Relaxed surfaces of Sr5Ta6O20 (P-1)

Miller indices refer to the conventional cell with roughly a = 7.9 Å, b = 5.7 Å, c = 19.5 Å, alpha = 97.0°, beta = 84.2°, gamma = 90.0°. A slab's termination, or an adsorbate's site, needn't be the most stable one. Unless it was free, the lattice is the bulk crystal's, which may come from another functional.

A (212) slab (160 O, 40 Sr and 48 Ta atoms), relaxed in r2SCAN with the first 96 atoms held:
248
Lattice="13.8146 0 0 -1.3083 20.2989 0 0 0 27.7646" pbc="T T F"
O 5.91 7.945 11.62
Ta 9.464 0.548 11.811
Ta 2.524 0.563 11.766
O 3.572 2.291 11.804
O 12.929 7.893 11.753
O 2.156 15.231 11.801
O 4.533 13.601 11.918
Sr 5.965 1.197 12.018
Sr 10.495 11.174 11.967
O 0.113 19.274 11.956
Sr 3.425 11.169 12.081
O 11.566 13.518 12.074
O 7.141 19.219 12.12
Sr 1.243 6.563 12.175
Ta 4.678 6.601 12.21
Ta 11.575 6.603 12.191
Sr 8.144 6.67 12.208
Sr 9.209 17.631 12.481
Ta -1.14 17.7 12.479
Sr 2.295 17.738 12.514
Ta 5.778 17.698 12.498
O 10.212 5.082 12.569
O 5.787 10.783 12.615
Sr 0.113 13.132 12.608
Sr 12.696 2.805 12.671
O 3.426 5.027 12.733
Sr 6.858 13.127 12.722
O 12.82 10.7 12.771
O 1.275 1.711 12.885
Ta 2.323 3.439 12.923
Ta 9.197 3.454 12.878
O 1.382 9.071 12.888
O 4.424 16.408 12.936
O 8.363 1.63 13.132
O 7.934 9.058 13.14
Ta 3.449 14.484 13.129
Ta 10.36 14.471 13.131
O 11.443 16.356 13.069
O 9.483 20.285 13.141
O 10.362 7.676 13.175
O 9.24 13.027 13.371
O 4.551 19.126 13.422
O 5.992 5.922 13.535
O 3.68 7.57 13.499
O 2.417 12.982 13.502
O 2.081 20.291 13.504
O 0.858 4.347 13.829
O 12.508 6.017 13.851
O 0.179 17.284 13.914
O 11.83 18.953 13.935
O 6.695 17.379 14.23
O 10.606 3.009 14.26
O 8.137 4.175 14.343
O 10.27 10.319 14.263
O 9.008 15.73 14.266
O 3.448 10.274 14.394
O 5.633 1.371 14.633
O 3.204 3.016 14.623
Ta 2.328 8.83 14.634
Ta 9.238 8.816 14.636
O 4.753 14.242 14.625
O 2.325 15.624 14.589
O 1.245 6.945 14.695
O 8.264 6.892 14.828
Ta 10.365 19.861 14.841
O 12.721 1.29 14.88
O 11.305 14.23 14.877
Ta 3.491 19.846 14.887
Sr 5.83 10.174 15.043
O -0.132 12.6 14.994
O 9.262 18.273 15.032
Sr 1.3 0.197 15.094
O 6.901 12.518 15.15
Sr 12.575 10.168 15.157
O 2.476 18.218 15.195
Ta 0.013 5.601 15.286
Ta 6.91 5.603 15.266
Sr 10.393 5.563 15.251
Sr 3.479 5.669 15.284
O 5.547 4.082 15.645
Sr 4.543 16.631 15.557
Ta 1.112 16.697 15.574
Ta 8.009 16.699 15.554
Sr 11.444 16.737 15.589
Sr 8.031 1.804 15.746
O 1.121 9.782 15.69
Sr 9.262 12.132 15.683
O 12.575 4.027 15.808
O 8.155 9.7 15.846
Sr 2.192 12.126 15.797
O 10.424 0.711 15.96
Ta 11.472 2.439 15.999
Ta 4.532 2.454 15.953
O 10.532 8.07 15.963
O -0.241 15.408 16.012
O 6.778 15.355 16.145
O 5.701 11.534 7.557
O 12.91 11.169 7.733
O 8.639 0.677 7.941
O 7.981 8.079 7.864
O 2.032 19.309 8.098
O 6.055 4.901 8.24
O 3.371 6.208 8.327
O 10.734 8.731 8.272
O 3.672 8.912 8.29
O 4.412 17.594 8.301
O 0.833 3.13 8.358
O 11.47 17.922 8.438
O 12.664 0.359 8.562
O 12.448 4.947 8.609
Sr 5.811 7.194 8.633
O 0.028 15.981 8.61
Ta 4.699 10.549 8.674
Ta 11.518 10.48 8.658
O 8.253 3.211 8.807
O 6.896 16.175 8.797
O 5.993 0.016 8.858
Ta 7.259 1.412 8.892
Sr 1.204 12.284 8.895
Sr 7.948 12.343 8.902
O 9.319 14.563 8.935
Sr 0.046 18.3 8.908
Sr 10.489 2.256 9.017
O 2.499 14.478 9.009
Sr 6.642 18.494 9.013
Ta 0.155 1.572 9.124
Sr 12.689 7.436 9.146
Ta 2.499 7.566 9.193
Ta 9.155 7.703 9.177
O 10.283 11.705 9.166
Ta 3.335 18.749 9.221
O 1.007 6.134 9.419
Sr 3.729 3.996 9.585
O 3.523 11.593 9.563
Ta 10.423 18.835 9.578
Ta 7.003 4.395 9.722
Ta -0.012 4.528 9.735
O 8.127 6.106 9.687
O 5.917 2.713 9.83
O 0.987 8.714 9.817
Sr 11.682 15.014 9.777
Sr 4.704 15.463 9.751
O 9.047 17.605 9.822
O 5.976 9.918 9.863
Ta 1.22 15.423 9.928
O 1.529 0.762 10.007
Ta 8.107 15.464 10.004
O 2.163 17.31 10.01
O 10.473 0.04 10.208
O 12.936 2.58 10.268
O 12.307 10.016 10.27
O 0.085 13.904 10.28
O 10.706 6.905 10.433
O 7.033 13.983 10.387
O 7.953 0.964 10.546
O 8.522 8.738 10.533
O 5.442 5.412 10.755
O 3.275 7.312 10.838
O 4.849 18.168 10.867
O 2.664 20.005 10.89
O 1.518 3.981 11.119
O 1.09 11.248 11.113
O 8.047 11.292 11.222
O -0.359 16.65 11.17
O 11.311 18.553 11.191
O 12.881 5.189 11.296
O 10.287 2.369 11.533
O 7.889 4.037 11.575
Ta 0.084 9.766 11.59
Ta 7 9.81 11.617
O 9.531 15.332 11.568
O 7.019 16.554 11.591
Ta 5.687 13.491 16.148
O 3.709 0.632 16.232
O 5.668 6.746 16.173
O 3.157 7.968 16.197
Ta 12.604 13.534 16.175
O 4.799 19.263 16.19
O 4.641 12.008 16.542
O -0.194 18.111 16.468
O 1.377 4.748 16.573
O 13.046 6.65 16.595
O 11.169 19.32 16.645
O 11.597 12.052 16.651
O 10.024 3.296 16.875
O 7.839 5.133 16.898
O 9.413 15.989 16.926
O 7.245 17.888 17.009
O 6.043 2.038 17.219
O 4.166 14.563 17.232
O 1.982 16.396 17.331
O 5.654 9.317 17.377
O 1.06 0.421 17.497
O 12.603 9.397 17.485
O 0.381 13.284 17.494
O 3.523 2.961 17.557
O 12.467 2.24 17.758
O 10.524 5.99 17.754
Ta 4.58 7.837 17.76
Ta 11.467 7.878 17.837
O 8.079 0.289 17.935
O 3.641 5.696 17.942
O 6.712 13.383 17.901
O 11.701 14.586 17.948
Sr 7.984 7.838 18.014
Sr 1.005 8.286 17.988
Ta -1.115 18.773 18.029
Ta 5.684 18.906 18.042
O 4.561 17.195 18.078
Ta 2.265 4.466 18.187
O 9.165 11.708 18.202
Sr 8.958 19.304 18.18
O 11.68 17.167 18.345
Ta 9.353 4.552 18.544
Ta 0.026 1.429 18.64
O 2.405 11.595 18.598
Ta 3.532 15.598 18.587
Ta 10.189 15.735 18.572
Sr -0.002 15.864 18.619
Sr 3.507 0.746 18.747
Sr 6.046 4.806 18.751
O 3.368 8.738 18.829
O 10.189 8.823 18.755
Ta 6.737 1.59 18.873
O 8.003 2.986 18.907
Sr 12.642 5 18.857
Sr 4.74 10.958 18.863
Sr 11.484 11.017 18.87
O 5.791 7.126 18.968
O 4.435 20.089 18.957
Ta 1.17 12.821 19.107
Ta 7.989 12.752 19.091
Sr 6.877 16.107 19.132
O 1.332 2.643 19.203
O 12.659 7.32 19.154
O 0.239 18.353 19.156
O 1.218 5.378 19.327
O 9.317 17.092 19.438
O 11.854 20.171 19.406
O 8.276 5.706 19.463
O 9.016 14.388 19.475
O 1.953 14.57 19.493
O 6.632 18.4 19.525
O 10.656 3.991 19.667
O 5.357 2.324 19.824
O 4.706 15.222 19.901
O -0.222 12.132 20.032
O 6.987 11.767 20.208

A (101) slab (80 O, 20 Sr and 24 Ta atoms), relaxed in r2SCAN:
124
Lattice="5.6767 0 0 2.5025 20.1865 0 0 0 30.2137" pbc="T T F"
O 2.859 17.292 6.841
O 3.16 10.378 7.685
O 6.568 15.124 7.909
Sr 5.507 2.179 8.079
Ta 2.496 16.141 8.105
O 2.979 2.11 8.176
Sr 5.169 8.903 8.258
O 1.045 6.884 8.63
O 3.995 15.093 8.569
O 7.747 20.133 8.906
O 7.024 12.609 8.994
Ta 5.541 13.742 8.986
O 4.125 6.768 9.067
O 1.272 4.092 9.207
Ta 2.7 10.936 9.336
O 4.158 12.527 9.322
Ta 5.582 5.704 9.433
O 4.339 3.993 9.594
O 6.889 9.818 9.722
Ta 2.701 2.907 9.779
O 2.243 16.992 9.779
Sr 5.432 17.441 10.079
O 3.925 9.772 10.179
O 1.134 1.672 10.336
Sr 2.477 7.74 10.576
Ta 5.48 0.262 10.655
O 5.758 14.481 10.66
O 3.989 1.539 10.83
Sr 2.665 14.176 10.795
O 3.754 19.027 11.145
O 5.919 5.973 11.245
O 2.396 11.836 11.504
O 6.855 18.973 11.498
Sr 5.639 10.335 11.844
O 4.043 16.282 11.813
Sr 5.537 3.41 11.88
O 2.488 3.628 11.866
Ta 2.607 17.613 11.942
O 6.87 16.317 12.212
O 4.058 7.853 12.496
O 1.099 8.235 12.645
O 0.194 0.897 12.763
O 3.977 13.744 12.839
Ta 5.456 14.936 12.762
Sr 2.73 0.342 12.898
Ta 5.525 6.922 13.064
O 6.88 13.782 13.157
O 4.362 5.111 13.404
Ta 2.65 12.069 13.379
Ta 2.708 4.149 13.672
O 1.442 5.546 13.685
O 4.032 10.869 13.691
O 2.877 17.974 13.742
O 6.971 10.951 13.915
O 3.988 2.469 13.971
O 1.145 2.923 14.267
Sr 2.762 8.795 14.439
O 5.195 15.693 14.45
Ta 5.543 1.444 14.55
Sr 2.601 15.414 14.595
O 5.291 7.25 14.956
O 6.894 20.041 14.989
O 1.285 0.145 15.225
O 2.888 12.936 15.257
Sr 5.579 4.772 15.618
Ta 2.636 18.743 15.663
O 2.984 4.493 15.763
Sr 5.417 11.392 15.775
O 7.034 17.264 15.947
O 4.192 17.717 16.242
O 1.208 9.235 16.299
O 5.302 2.213 16.472
O 4.147 9.317 16.522
O 6.738 14.64 16.529
Ta 5.471 16.037 16.542
Ta 5.53 8.117 16.835
O 3.817 15.075 16.809
O 1.299 6.404 17.056
Ta 2.655 13.264 17.15
Sr 5.449 19.845 17.316
O 4.203 6.442 17.375
Ta 2.723 5.251 17.452
O 7.985 19.29 17.451
O 7.08 11.951 17.569
O 4.122 12.334 17.717
O 1.309 3.869 18.002
Ta 5.572 2.574 18.272
O 5.691 16.559 18.348
Sr 2.642 16.776 18.333
O 4.137 3.905 18.401
Sr 2.541 9.851 18.37
O 1.324 1.214 18.716
O 5.784 8.351 18.71
O 2.26 14.213 18.968
O 4.425 1.159 19.069
Sr 5.515 6.01 19.419
O 4.19 18.647 19.384
O 2.421 5.705 19.554
Sr 5.703 12.447 19.637
Ta 2.699 19.925 19.558
O 7.045 18.514 19.878
O 4.254 10.414 20.035
Sr 2.747 2.745 20.134
O 5.937 3.195 20.435
Ta 5.479 17.28 20.435
O 1.29 10.369 20.492
O 3.84 16.194 20.62
Ta 2.597 14.483 20.781
O 4.021 7.659 20.891
Ta 5.479 9.25 20.878
O 6.907 16.094 21.007
O 4.054 13.418 21.146
Ta 2.638 6.445 21.228
O 1.155 7.578 21.22
O 0.433 0.053 21.308
O 4.185 5.093 21.645
O 7.134 13.303 21.583
Sr 3.01 11.284 21.956
O 5.201 18.076 22.037
Ta 5.683 4.046 22.109
Sr 2.672 18.007 22.135
O 1.611 5.062 22.305
O 5.02 9.809 22.529
O 5.32 2.894 23.373

A (2-10) slab (160 O, 40 Sr and 48 Ta atoms), relaxed in r2SCAN with the first 117 atoms held:
248
Lattice="13.8149 0 0 -0.9374 19.5411 0 0 0 29.8338" pbc="T T F"
O 5.761 3.053 12.012
O 1.492 7.507 12.039
O 7.35 11.468 12.034
O 9.541 18.333 12.032
O 8.3 7.489 12.166
O 13.059 3.197 12.309
Sr 0.302 13.946 12.321
Ta 3.729 14.011 12.328
Ta 10.651 14.017 12.312
Sr 7.209 14.056 12.345
O 2.454 18.293 12.29
O 4.969 9.847 12.4
O 10.899 1.54 12.55
Ta 2.517 6.098 12.64
Ta 9.429 6.086 12.633
O 11.758 9.849 12.581
O 0.024 16.671 12.558
Sr 5.929 7.491 12.823
Sr 12.996 7.503 12.939
O 7.427 16.734 12.915
O 10.5 4.238 12.989
O 5.076 12.803 12.958
O 4.96 15.564 13.019
O 3.615 1.461 13.082
O 3.498 4.223 13.143
O 11.889 12.787 13.112
O 1.148 0.291 13.186
Sr 9.393 9.523 13.162
Sr 2.646 9.535 13.278
O 8.55 0.355 13.543
O 10.631 7.176 13.52
Ta 6.057 10.928 13.462
Ta 12.96 10.939 13.468
O 11.49 15.486 13.552
O 3.605 7.178 13.701
Sr 1.365 2.97 13.756
Ta 4.845 3.015 13.774
Ta 11.739 3.008 13.789
Sr 8.273 3.079 13.78
O 9.33 13.829 13.792
O 5.183 18.273 13.812
O 0.275 9.536 13.935
O 1.224 5.558 14.067
O 7.082 9.518 14.062
O 2.814 13.972 14.09
O 11.911 18.233 14.069
O 8.484 5.585 14.322
Ta 12.958 16.52 14.304
O 6.206 1.567 14.384
O 0.51 12.349 14.388
Ta 6.017 16.512 14.351
Sr 9.516 17.187 14.453
O 12.994 1.542 14.556
O 6.063 4.224 14.582
O 7.177 12.298 14.714
O 0.245 14.98 14.74
Sr 2.786 18.877 14.843
Ta 7.223 0.01 14.945
O 12.73 4.173 14.908
O 7.034 14.955 14.912
Ta 0.282 0.002 14.992
O 4.756 10.938 14.974
O 10.426 2.55 15.206
O 6.157 7.004 15.234
O 12.016 10.965 15.229
O 0.392 17.83 15.227
O 12.965 6.986 15.361
O 3.91 2.694 15.504
Sr 4.967 13.443 15.516
Ta 1.501 13.514 15.507
Ta 8.394 13.507 15.522
Sr 11.875 13.552 15.54
O 7.119 17.79 15.484
O 9.635 9.344 15.595
O 1.75 1.036 15.744
Ta 0.279 5.583 15.827
Ta 7.183 5.594 15.834
O 2.609 9.346 15.776
O 4.69 16.167 15.753
Sr 10.594 6.988 16.017
Sr 3.847 7 16.134
O 12.092 16.231 16.11
O 1.35 3.735 16.184
O 9.742 12.299 16.153
O 9.625 15.061 16.214
O 8.28 0.958 16.277
O 8.164 3.72 16.338
O 2.74 12.284 16.307
Sr 0.244 9.019 16.356
O 4.876 19.329 16.381
Sr 7.311 9.032 16.473
O 1.482 6.673 16.715
Ta 3.811 10.436 16.663
Ta 10.723 10.425 16.656
O 2.341 14.983 16.746
O 12.278 19.393 16.738
O 8.27 6.675 16.896
Ta 2.589 2.505 16.984
Sr 6.03 2.467 16.951
Ta 9.511 2.512 16.968
Sr 12.938 2.576 16.975
O 0.18 13.326 16.987
O 9.849 17.77 17.006
O 4.94 9.033 17.13
O 5.889 5.054 17.262
O 11.748 9.015 17.257
O 7.479 13.469 17.284
O 2.761 17.73 17.264
O 13.149 5.081 17.517
Ta 3.808 16.017 17.498
Ta 10.682 16.009 17.545
O 10.871 1.064 17.578
O 5.175 11.846 17.583
Sr 0.367 16.683 17.648
O 3.845 1.039 17.75
O 10.728 3.721 17.777
O 11.843 11.795 17.909
O 7.682 14.909 7.808
O 12.125 14.588 7.869
O 4.9 14.628 7.97
O 10.83 7.123 8.311
O 3.522 6.827 8.635
Sr 9.792 14.477 8.645
O 9.702 11.967 8.846
Sr 2.866 14.58 9.034
Ta 6.386 14.632 9.009
O 2.911 12.058 9.067
O 8.417 3.829 9.225
O 0.426 10.337 9.247
O 7.241 10.297 9.339
Ta -0.699 14.661 9.353
O 9.388 16.896 9.453
O 5.655 4.469 9.583
Sr 8.449 8.137 9.591
Sr 1.517 8.162 9.641
O 0.486 13.266 9.643
O 0.408 16.138 9.592
O 13.058 2.181 9.75
O 12.813 4.866 9.697
Ta 4.897 6.257 9.663
Ta 11.767 6.488 9.691
Sr 10.629 2.991 9.888
O 7.116 13.045 9.858
O 2.968 17.064 9.919
O 6.175 7.496 9.969
O 10.429 0.717 10.113
Ta 8.492 11.432 10.125
Sr 11.923 10.519 10.156
Sr 5.041 11.28 10.184
Ta 1.608 11.431 10.213
O 6.761 16.037 10.328
O 3.831 0.939 10.393
O 12.787 7.858 10.374
Ta 7.275 3.618 10.606
Sr 3.707 3.308 10.674
Ta 0.138 3.444 10.698
O 9.559 9.928 10.715
O 4.661 14.135 10.67
O 0.515 18.746 10.669
O 2.608 9.963 10.82
O 11.966 14.486 10.827
O 10.398 6.075 10.891
O 7.262 18.679 10.88
Ta 8.442 17.007 10.959
Ta 1.522 17.054 11.043
O 1.537 2.183 11.188
O 1.566 4.828 11.178
O 8.288 2.126 11.326
O 4.088 6.133 11.338
O 9.72 12.754 11.339
Sr 4.965 17.705 11.266
Sr 11.838 19.486 11.45
Ta 9.431 0.445 11.633
Ta 2.613 0.461 11.648
O 9.392 15.403 11.638
O 2.482 12.665 11.724
O 7.927 4.859 11.781
O 0.03 11.437 11.8
O 2.27 15.339 11.751
Sr 7.384 18.632 17.881
O 4.89 14.523 18.003
Ta 10.922 19.072 18.037
O 3.383 3.732 18.126
O 9.332 10.448 18.119
Ta 4.009 19.104 18.113
O 11.699 14.381 18.23
O 1.238 1.861 18.428
O 10.719 6.493 18.532
O 3.793 6.608 18.548
O 2.806 10.483 18.454
Ta 13.1 13.051 18.563
O 4.928 17.283 18.589
O 8.562 2.205 18.653
Sr 9.529 13.032 18.655
O 11.731 17.271 18.687
Sr 2.932 13.032 18.814
Ta 6.177 13.006 18.813
O 6.369 0.485 18.905
O 9.373 15.608 18.903
O 0.365 8.82 18.979
Ta 4.921 5.138 19.118
Ta 11.807 5.087 19.122
Sr 1.547 5.689 19.164
O 7.19 8.84 19.213
Sr 8.413 5.155 19.301
O 5.894 3.269 19.379
O 2.795 15.667 19.412
O 9.344 18.644 19.459
O 12.757 0.339 19.612
O 12.797 3.076 19.6
Sr 4.865 8.368 19.645
O 0.437 11.812 19.591
Sr 11.787 8.283 19.676
Ta 1.439 10.098 19.678
Ta 8.401 10.079 19.693
O 7.483 11.784 19.715
O 0.156 14.532 19.654
O 7.106 14.547 19.817
O 6.187 6.207 19.908
O 2.867 19.002 19.947
Ta 0.305 1.851 20.033
O 13.015 6.162 20.047
O 0.441 17.294 19.954
O 4.895 13.09 20.135
Ta 7.026 1.949 20.37
O 10.587 4.536 20.408
Sr 10.336 2.193 20.483
O 3.718 4.818 20.51
Sr 3.738 2.498 20.617
Sr 5.226 15.741 20.58
Ta 1.526 15.356 20.734
Ta 8.697 15.411 20.654
O 9.731 9.474 20.759
O 8.284 0.322 20.858
O 2.366 9.42 21.033
Ta 1.475 18.411 20.962
O 1.354 2.828 21.107
O 8.157 3.15 21.139
O 9.489 13.873 21.11
Sr 11.816 18.021 21.13
Ta 8.591 18.499 21.17
O 1.113 0.147 21.309
O 7.328 16.879 21.251
O 9.832 16.766 21.431
O 2.247 13.939 21.47
O 5.71 1.57 21.557
O 1.88 16.864 22.034
O 9.887 19.405 22.083

A (-112) slab (120 O, 30 Sr and 36 Ta atoms), relaxed in r2SCAN with the first 76 atoms held:
186
Lattice="9.7043 0 0 3.192 22.9357 0 0 0 27.7506" pbc="T T F"
O 1.486 2.01 11.678
O 10.374 10.133 11.764
Sr 3.166 10.327 11.781
O 7.252 6.48 11.874
O 5.617 10.143 11.876
Ta 6.441 14.447 11.853
O 10.353 16.262 11.869
O 2.543 6.673 12.006
Ta 6.455 8.489 12.022
O 7.279 12.793 11.999
O 5.644 16.455 12.001
Sr 9.731 12.609 12.094
O 2.523 12.802 12.112
O 11.411 20.926 12.197
O 3.061 17.611 12.301
Ta 8.093 4.839 12.412
Sr 8.065 17.405 12.415
O 4.073 22.33 12.68
O 3.907 2.669 12.76
O 8.949 2.993 12.828
Ta 9.764 1.23 12.885
O 4.983 7.573 13.018
Ta 9.597 20.444 12.957
O 9.08 22.398 12.977
O 6.365 4.131 13.086
O 4.972 13.986 13.126
O 10.29 18.634 13.091
Sr 1.642 4.197 13.333
Sr 3.319 0.059 13.447
Ta 11.297 16.844 13.408
O 5.263 18.821 13.377
O 7.354 8.934 13.577
O 7.498 15.144 13.612
O 2.562 8.945 13.739
O 7.866 19.847 13.66
Ta 3.255 13.196 13.781
O 2.593 15.267 13.838
O 3.92 5.183 13.913
Sr 9.791 9.022 13.87
Sr 6.426 11.427 13.881
Ta 3.258 7.254 13.969
O 3.951 11.504 14.012
O 8.351 0.602 14.091
O 8.72 5.306 14.138
O 8.864 11.515 14.174
Ta 4.92 3.606 14.342
Sr 3.193 20.39 14.303
O 1.25 1.628 14.373
Sr 4.871 16.252 14.418
O 1.541 6.464 14.624
O 5.927 1.815 14.66
O 11.234 12.876 14.733
O 9.852 16.318 14.665
Ta 6.62 0.005 14.794
O 10.329 20.987 14.774
O 7.269 17.456 14.923
Ta 6.453 19.219 14.866
O 2.606 17.78 14.991
O 5.632 21.055 15.071
Sr 8.153 3.045 15.336
Ta 8.124 15.61 15.339
O 3.452 2.838 15.45
O 3.99 7.647 15.639
O 7.999 22.459 15.553
O 0.869 3.994 15.749
Sr 6.486 7.84 15.656
Ta 9.762 11.961 15.728
O 3.969 13.776 15.744
O 8.938 7.656 15.751
O 5.864 4.187 15.881
Ta 9.776 6.002 15.897
O 10.6 10.307 15.874
O 8.965 13.969 15.876
Sr 3.347 10.123 15.969
O 5.843 10.316 15.987
O 5.027 18.439 16.072
O 2.391 11.512 7.061
O 4.005 8.659 7.591
O 6.617 7.534 7.817
Sr 10.158 12.824 8.035
O 9.034 14.92 8.11
O 7.008 18.923 8.076
O 7.483 2.536 8.234
Ta 3.152 10.293 8.158
O 4.669 0.146 8.397
Ta 4.983 7.265 8.541
Sr 4.794 19.766 8.591
O 5.649 5.268 8.705
O 10.302 5.077 9.063
Ta 6.368 3.572 9.192
O 3.206 6.455 9.236
O 2.493 1.805 9.252
O 4.284 11.113 9.307
O 8.947 11.078 9.347
O 11.244 16.396 9.323
Sr 8.194 6.489 9.393
O 1.783 9.909 9.352
O 4.432 22.205 9.448
Ta 6.384 22.84 9.389
Sr 9.767 2.677 9.554
O 6.79 20.978 9.623
O 11.588 21.111 9.589
Ta 9.577 15.617 9.7
Ta 7.798 19.239 9.666
O 4.145 17.699 9.773
O 10.248 7.686 9.916
O 8.966 17.726 9.869
Sr 6.474 11.682 9.995
O 10.453 13.93 10.141
O 5.102 2.682 10.205
Ta 9.69 9.561 10.179
Ta 1.649 6.045 10.27
O 5.391 7.806 10.259
Sr 9.621 22.701 10.348
O 5.403 13.943 10.402
Sr 11.252 18.613 10.44
O 7.606 4.127 10.452
Sr 3.064 14.983 10.583
O 7.947 8.9 10.733
O 2.697 4.282 10.787
O 7.945 15.289 10.909
O 6.57 18.66 10.907
Ta 3.106 21.677 10.866
Ta 3.218 2.474 10.952
O 9.06 20.26 11.025
O 3.829 0.453 11.076
O 8.858 0.622 11.108
O 4.058 19.973 11.057
Sr 4.761 5.587 11.515
Ta 4.751 18.098 11.47
O 9.802 5.319 11.587
Sr 11.456 14.862 16.235
O 6.416 15.13 16.163
Ta 1.762 2.351 16.28
O 7.36 19.827 16.643
O 7.157 0.19 16.726
O 2.455 0.476 16.693
O 12.388 19.997 16.674
O 9.647 1.789 16.843
O 8.273 5.16 16.841
Ta 3.295 17.975 16.799
Ta 6.599 21.708 16.884
O 8.27 11.55 17.017
O 3.816 16.167 16.964
Sr 3.449 5.466 17.168
Sr 4.965 1.836 17.31
O 1.11 6.506 17.349
O 8.611 16.322 17.298
Sr 9.789 20.684 17.403
O 10.826 12.643 17.492
Ta 4.864 14.404 17.48
O 11.115 17.767 17.545
O 5.764 6.519 17.61
Ta 6.527 10.888 17.572
Sr 9.743 8.767 17.756
O 5.969 12.764 17.834
O 7.251 2.723 17.881
O 2.368 2.751 17.978
Ta 8.419 1.21 18.084
Ta 6.64 4.832 18.051
O 12.619 22.406 18.128
Sr 6.45 17.772 18.197
O 7.821 22.273 18.161
O 5.273 21.18 18.303
O 4.974 4.053 18.428
O 2.229 9.336 18.444
O 7.27 9.371 18.404
O 4.73 10.54 18.399
Sr 8.023 13.961 18.357
Ta 3.321 20.545 18.362
O 3.307 13.994 18.515
O 4.02 18.645 18.498
Ta 9.849 16.877 18.558
O 5.916 15.372 18.688
O 10.568 15.182 19.045
Sr 1.718 0.683 19.16
Ta 11.234 13.184 19.209
O 11.548 20.303 19.354
O 8.735 17.913 19.517
O 7.183 5.53 19.64
Ta 3.361 10.157 19.592
O 9.209 1.526 19.675
Sr 6.059 7.625 19.716
O 9.6 12.916 19.933
O 2.508 11.79 20.159
O 4.122 8.937 20.69
